Relaxed structures: Fm-3m NaBr(100) on I-42m Cu2CdGeSe4(001)

2 cells of NaBr(100) on 1 of Cu2CdGeSe4(001), with [010] along [100]; the film is strained by −2.3% and −2.3% in the plane and +1.1% along its normal. The learned potential PET-MAD placed the film on the substrate, for up to three pairs of terminations. DFT then relaxed up to 6 Å on each side of the interface, with the rest of the substrate held and the rest of the film rigid, and the same atoms of each slab alone.

The interface (14 Br, 4 Cd, 8 Cu, 4 Ge, 14 Na and 16 Se atoms), relaxed in r2SCAN+rVV10:
60
Lattice="5.754 0 0 0 5.754 0 0 0 53.76" pbc="T T F"
Cu 2.879 0.012 6.67
Se 4.601 1.435 6.726
Se 1.166 4.33 6.723
Cd 2.874 2.876 8.178
Ge 5.753 5.752 8.252
Se 1.338 1.329 9.74
Se 4.413 4.424 9.739
Cu 2.877 0 10.989
Cu 0 2.877 10.989
Se 4.204 1.55 12.252
Se 1.55 4.204 12.252
Cd 0 0 13.748
Ge 2.877 2.877 13.748
Se 1.55 1.55 15.244
Se 4.204 4.204 15.244
Cu 2.877 0 16.508
Cu 0 2.877 16.508
Se 4.427 1.327 17.771
Se 1.327 4.427 17.771
Ge 0 0 19.267
Cd 2.877 2.877 19.267
Se 1.327 1.327 20.763
Se 4.427 4.427 20.763
Cu 2.881 0.003 22.026
Cu 0.003 2.88 22.01
Se 4.211 1.561 23.267
Se 1.544 4.202 23.271
Cd 0.004 0.008 24.773
Ge 2.876 2.881 24.762
Se 4.108 4.3 26.242
Se 1.721 1.405 26.255
Cu 5.668 2.7 26.723
Br 4.593 1.587 29.103
Br 1.543 4.456 29.216
Na 1.726 1.579 29.259
Na 4.414 4.473 29.255
Na 4.546 1.598 32.138
Na 1.613 4.468 32.146
Br 1.665 1.591 32.189
Br 4.493 4.474 32.188
Na 1.641 1.595 35.146
Br 4.518 1.595 35.146
Br 1.641 4.472 35.146
Na 4.518 4.472 35.146
Br 1.641 1.595 38.123
Na 4.518 1.595 38.123
Na 1.641 4.472 38.123
Br 4.518 4.472 38.123
Na 1.641 1.595 41.099
Br 4.518 1.595 41.099
Br 1.641 4.472 41.099
Na 4.518 4.472 41.099
Br 1.646 1.595 44.055
Na 4.528 1.599 44.094
Na 1.651 4.476 44.094
Br 4.523 4.472 44.055
Na 1.646 1.595 46.975
Na 4.523 4.472 46.975
Br 4.524 1.594 47.121
Br 1.646 4.471 47.121

The strained slab of Fm-3m NaBr(100) alone (14 Br and 14 Na atoms), relaxed in r2SCAN+rVV10:
28
Lattice="5.754 0 0 0 5.754 0 0 0 32" pbc="T T F"
Br 4.529 1.599 7.009
Br 1.652 4.476 7.006
Na 1.651 1.6 7.156
Na 4.528 4.476 7.156
Na 4.526 1.598 10.022
Na 1.647 4.476 10.017
Br 1.649 1.599 10.066
Br 4.525 4.475 10.065
Na 1.644 1.598 13.02
Br 4.521 1.598 13.02
Br 1.644 4.475 13.02
Na 4.521 4.475 13.02
Br 1.644 1.598 15.996
Na 4.521 1.598 15.996
Na 1.644 4.475 15.996
Br 4.521 4.475 15.996
Na 1.644 1.598 18.973
Br 4.521 1.598 18.973
Br 1.644 4.475 18.973
Na 4.521 4.475 18.973
Br 1.649 1.599 21.929
Br 4.526 4.476 21.929
Na 4.531 1.603 21.968
Na 1.654 4.48 21.968
Na 1.649 1.599 24.849
Na 4.526 4.476 24.849
Br 4.527 1.597 24.994
Br 1.649 4.474 24.994
